Relaxed crystal structures

Sc4ZrN2 (R-3m), relaxed in r2SCAN:
{"group": "R-3m", "cell": {"a": 3.249, "c": 40.054}, "sites": [["Sc", "6c", 0, 0, 0.1992], ["Sc", "6c", 0, 0, 0.396], ["Zr", "3a", 0, 0, 0], ["N", "6c", 0, 0, 0.2995]]}

Sc4ZrN2 (P63/mmc), relaxed in r2SCAN:
{"group": "P6_3/mmc", "cell": {"a": 3.199, "c": 26.999}, "sites": [["Zr", "2c", "1/3", "2/3", 0.25], ["Sc", "4f", "1/3", "2/3", 0.6469], ["Sc", "4f", "1/3", "2/3", 0.0551], ["N", "4e", 0, 0, 0.0994]]}

Sc4ZrN2 (Immm), relaxed in r2SCAN:
{"group": "Immm", "cell": {"a": 3.186, "b": 4.548, "c": 16.392}, "sites": [["Zr", "2a", 0, 0, 0], ["Sc", "4i", 0, 0, 0.2072], ["Sc", "4i", 0, 0, 0.3957], ["N", "4j", 0, 0.5, 0.2018]]}

Sc4ZrN2 (Imm2), relaxed in r2SCAN:
{"group": "Imm2", "cell": {"a": 3.222, "b": 4.51, "c": 16.473}, "sites": [["Sc", "2a", 0, 0, 0], ["Sc", "2a", 0, 0, 0.212], ["Sc", "2a", 0, 0, 0.7966], ["Zr", "2a", 0, 0, 0.4003], ["Sc", "2a", 0, 0, 0.6095], ["N", "2b", 0, 0.5, 0.2002], ["N", "2b", 0, 0.5, 0.801]]}

Sc4ZrN2 (R3m), relaxed in r2SCAN:
{"group": "R3m", "cell": {"a": 3.205, "c": 40.01}, "sites": [["Sc", "3a", 0, 0, 0], ["Sc", "3a", 0, 0, 0.7294], ["Sc", "3a", 0, 0, 0.2706], ["Sc", "3a", 0, 0, 0.865], ["Zr", "3a", 0, 0, 0.134], ["N", "3a", 0, 0, 0.3666], ["N", "3a", 0, 0, 0.6334]]}

Sc4ZrN2 (P3m1), relaxed in r2SCAN:
{"group": "P3m1", "cell": {"a": 3.212, "c": 144.604}, "sites": [["Sc", "1a", 0, 0, 0], ["Sc", "1b", "1/3", "2/3", 0.0177], ["Sc", "1c", "2/3", "1/3", 0.0354], ["Sc", "1a", 0, 0, 0.0532], ["Sc", "1b", "1/3", "2/3", 0.0711], ["Sc", "1c", "2/3", "1/3", 0.0889], ["Sc", "1a", 0, 0, 0.1068], ["Sc", "1b", "1/3", "2/3", 0.1247], ["Sc", "1c", "2/3", "1/3", 0.1425], ["Sc", "1a", 0, 0, 0.1604], ["Sc", "1b", "1/3", "2/3", 0.1783], ["Sc", "1c", "2/3", "1/3", 0.1962], ["Sc", "1a", 0, 0, 0.214], ["Sc", "1b", "1/3", "2/3", 0.2319], ["Sc", "1c", "2/3", "1/3", 0.2498], ["Sc", "1a", 0, 0, 0.2677], ["Sc", "1b", "1/3", "2/3", 0.2855], ["Sc", "1c", "2/3", "1/3", 0.3034], ["Sc", "1a", 0, 0, 0.3213], ["Sc", "1b", "1/3", "2/3", 0.3391], ["Sc", "1c", "2/3", "1/3", 0.3569], ["Sc", "1a", 0, 0, 0.3746], ["Sc", "1b", "1/3", "2/3", 0.3923], ["N", "1c", "2/3", "1/3", 0.008], ["N", "1a", 0, 0, 0.0261], ["N", "1b", "1/3", "2/3", 0.044], ["N", "1c", "2/3", "1/3", 0.062], ["N", "1a", 0, 0, 0.0799], ["N", "1b", "1/3", "2/3", 0.0978], ["N", "1c", "2/3", "1/3", 0.1157], ["N", "1a", 0, 0, 0.1335], ["N", "1b", "1/3", "2/3", 0.1514], ["N", "1c", "2/3", "1/3", 0.1693], ["N", "1a", 0, 0, 0.1872], ["N", "1b", "1/3", "2/3", 0.2051], ["N", "1c", "2/3", "1/3", 0.223], ["N", "1a", 0, 0, 0.2409], ["N", "1b", "1/3", "2/3", 0.2588], ["N", "1c", "2/3", "1/3", 0.2767], ["N", "1a", 0, 0, 0.2946], ["N", "1b", "1/3", "2/3", 0.3125], ["N", "1c", "2/3", "1/3", 0.3304], ["N", "1a", 0, 0, 0.3483], ["N", "1b", "1/3", "2/3", 0.3663], ["N", "1c", "2/3", "1/3", 0.3844], ["Sc", "1a", 0, 0, 0.4123], ["Zr", "1b", "1/3", "2/3", 0.4303], ["Sc", "1a", 0, 0, 0.4484], ["Sc", "1b", "1/3", "2/3", 0.4673], ["Zr", "1a", 0, 0, 0.4854], ["Sc", "1b", "1/3", "2/3", 0.5034], ["Sc", "1a", 0, 0, 0.5224], ["Zr", "1b", "1/3", "2/3", 0.5404], ["Sc", "1a", 0, 0, 0.5584], ["Sc", "1b", "1/3", "2/3", 0.5774], ["Zr", "1a", 0, 0, 0.5954], ["Sc", "1b", "1/3", "2/3", 0.6134], ["Sc", "1a", 0, 0, 0.6324], ["Zr", "1b", "1/3", "2/3", 0.6504], ["Sc", "1a", 0, 0, 0.6684], ["Sc", "1b", "1/3", "2/3", 0.6874], ["Zr", "1a", 0, 0, 0.7054], ["Sc", "1b", "1/3", "2/3", 0.7235], ["Sc", "1a", 0, 0, 0.7424], ["Zr", "1b", "1/3", "2/3", 0.7604], ["Sc", "1a", 0, 0, 0.7785], ["Sc", "1b", "1/3", "2/3", 0.7974], ["Zr", "1a", 0, 0, 0.8155], ["Sc", "1b", "1/3", "2/3", 0.8335], ["Sc", "1a", 0, 0, 0.8525], ["Zr", "1b", "1/3", "2/3", 0.8705], ["Sc", "1a", 0, 0, 0.8885], ["Sc", "1b", "1/3", "2/3", 0.9075], ["Zr", "1a", 0, 0, 0.9255], ["Sc", "1b", "1/3", "2/3", 0.9434], ["Sc", "1a", 0, 0, 0.9625], ["Zr", "1b", "1/3", "2/3", 0.9803]]}

Sc4ZrN2 (C2/m), relaxed in r2SCAN:
{"group": "C2/m", "cell": {"a": 5.567, "b": 9.634, "c": 39.533, "beta": 92.66}, "sites": [["N", "4g", 0, 0.333, 0], ["Sc", "4i", 0.361, 0, 0.0346], ["Sc", "8j", 0.3368, 0.3256, 0.0335], ["N", "4i", 0.6897, 0, 0.0657], ["N", "8j", 0.6895, 0.3335, 0.0657], ["Sc", "4i", 0.0182, 0, 0.0972], ["Sc", "8j", 0.0424, 0.3252, 0.0984], ["N", "8j", 0.3788, 0.3332, 0.1314], ["Sc", "4i", 0.7395, 0, 0.1653], ["Sc", "8j", 0.7157, 0.3258, 0.1654], ["N", "4i", 0.0677, 0, 0.1976], ["N", "8j", 0.0676, 0.3334, 0.1976], ["Sc", "4i", 0.4109, 0, 0.2278], ["Sc", "8j", 0.4113, 0.3332, 0.2294], ["Sc", "4i", 0.7672, 0, 0.3006], ["Sc", "8j", 0.7689, 0.3339, 0.3006], ["Zr", "4i", 0.4566, 0, 0.3667], ["Zr", "8j", 0.4565, 0.3334, 0.3667], ["Sc", "4i", 0.8114, 0, 0.4335], ["Sc", "8j", 0.8113, 0.3333, 0.4335], ["Zr", "2d", 0, 0.5, 0.5], ["Zr", "4h", 0, 0.1667, 0.5]]}

Sc4ZrN2 (I4/mmm), relaxed in r2SCAN:
{"group": "I4/mmm", "cell": {"a": 3.236, "c": 22.276}, "sites": [["Zr", "2a", 0, 0, 0], ["Sc", "4e", 0, 0, 0.401], ["Sc", "4e", 0, 0, 0.2029], ["N", "4e", 0, 0, 0.3015]]}

Sc4ZrN2 (Cmc21), relaxed in r2SCAN:
{"group": "Cmc2_1", "cell": {"a": 3.247, "b": 27.527, "c": 5.318}, "sites": [["Sc", "4a", 0, 0.0649, 0.25], ["Sc", "4a", 0, 0.2619, 0.249], ["Zr", "4a", 0, 0.4595, 0.2706], ["Sc", "4a", 0, 0.665, 0.3167], ["Sc", "4a", 0, 0.8622, 0.3186], ["N", "4a", 0, 0.6056, 0.0386], ["N", "4a", 0, 0.199, 0.5322]]}

Sc4ZrN2 (P3m1), relaxed in r2SCAN:
{"group": "P3m1", "cell": {"a": 3.215, "c": 13.234}, "sites": [["Sc", "1a", 0, 0, 0], ["N", "1c", "2/3", "1/3", 0.1004], ["Sc", "1b", "1/3", "2/3", 0.1886], ["Zr", "1c", "2/3", "1/3", 0.4033], ["Sc", "1b", "1/3", "2/3", 0.5941], ["Sc", "1c", "2/3", "1/3", 0.8113], ["N", "1b", "1/3", "2/3", 0.8984]]}

Sc4ZrN2 (P21/m), relaxed in r2SCAN:
{"group": "P2_1/m", "cell": {"a": 5.586, "b": 3.217, "c": 13.182, "beta": 89.87}, "sites": [["Sc", "2e", 0.2507, 0.25, -0.0001], ["Sc", "2e", 0.5832, 0.25, 0.19], ["Sc", "2e", 0.9185, 0.25, 0.8116], ["N", "2e", 0.9154, 0.25, 0.1009], ["N", "2e", 0.5835, 0.25, 0.898], ["Zr", "2e", 0.922, 0.25, 0.4059], ["Sc", "2e", 0.586, 0.25, 0.5949]]}

Sc4ZrN2 (P-3m1), relaxed in r2SCAN:
{"group": "P-3m1", "cell": {"a": 3.221, "c": 26.405}, "sites": [["Sc", "2d", "1/3", "2/3", 0.0495], ["Sc", "2d", "1/3", "2/3", 0.8421], ["N", "2d", "1/3", "2/3", 0.2012], ["Sc", "2c", 0, 0, 0.2519], ["N", "2d", "1/3", "2/3", 0.6974], ["Sc", "2d", "1/3", "2/3", 0.346], ["Zr", "2d", "1/3", "2/3", 0.547]]}

Sc4ZrN2 (C2/m), relaxed in r2SCAN:
{"group": "C2/m", "cell": {"a": 5.585, "b": 9.662, "c": 26.249, "beta": 89.9}, "sites": [["N", "4g", 0, 0.333, 0], ["Sc", "4i", 0.3496, 0, 0.0517], ["Sc", "8j", 0.3251, 0.3253, 0.0503], ["N", "4i", 0.6664, 0, 0.0989], ["N", "8j", 0.6674, 0.3337, 0.0989], ["Sc", "4i", 0.986, 0, 0.1454], ["Sc", "8j", 0.0077, 0.326, 0.1473], ["N", "8j", 0.3343, 0.3334, 0.1987], ["Sc", "4i", 0.6849, 0, 0.2459], ["Sc", "8j", 0.6589, 0.325, 0.2461], ["Sc", "4i", 0.3336, 0, 0.3493], ["Sc", "8j", 0.3344, 0.3331, 0.3536], ["Zr", "4i", 0.6627, 0, 0.451], ["Zr", "8j", 0.6686, 0.3353, 0.4515]]}

Sc4ZrN2 (R3m), relaxed in r2SCAN:
{"group": "R3m", "cell": {"a": 3.219, "c": 117.988}, "sites": [["Sc", "3a", 0, 0, 0], ["Sc", "3a", 0, 0, 0.6883], ["Sc", "3a", 0, 0, 0.3765], ["Sc", "3a", 0, 0, 0.0649], ["Sc", "3a", 0, 0, 0.7532], ["Sc", "3a", 0, 0, 0.4414], ["Sc", "3a", 0, 0, 0.1297], ["N", "3a", 0, 0, 0.3428], ["N", "3a", 0, 0, 0.0318], ["N", "3a", 0, 0, 0.7205], ["N", "3a", 0, 0, 0.4092], ["N", "3a", 0, 0, 0.0979], ["N", "3a", 0, 0, 0.7869], ["Sc", "3a", 0, 0, 0.8206], ["Zr", "3a", 0, 0, 0.1758], ["Sc", "3a", 0, 0, 0.8646], ["Zr", "3a", 0, 0, 0.2198], ["Sc", "3a", 0, 0, 0.9087], ["Sc", "3a", 0, 0, 0.2652], ["Zr", "3a", 0, 0, 0.9539], ["Sc", "3a", 0, 0, 0.3091]]}

Sc4ZrN2 (P63/mmc), relaxed in r2SCAN:
{"group": "P6_3/mmc", "cell": {"a": 3.222, "c": 52.473}, "sites": [["Sc", "2a", 0, 0, 0], ["N", "4f", "1/3", "2/3", 0.525], ["Sc", "4f", "1/3", "2/3", 0.0481], ["N", "4e", 0, 0, 0.0752], ["Sc", "4f", "1/3", "2/3", 0.5964], ["Sc", "4e", 0, 0, 0.151], ["Zr", "4f", "1/3", "2/3", 0.7], ["Sc", "2b", 0, 0, 0.25]]}
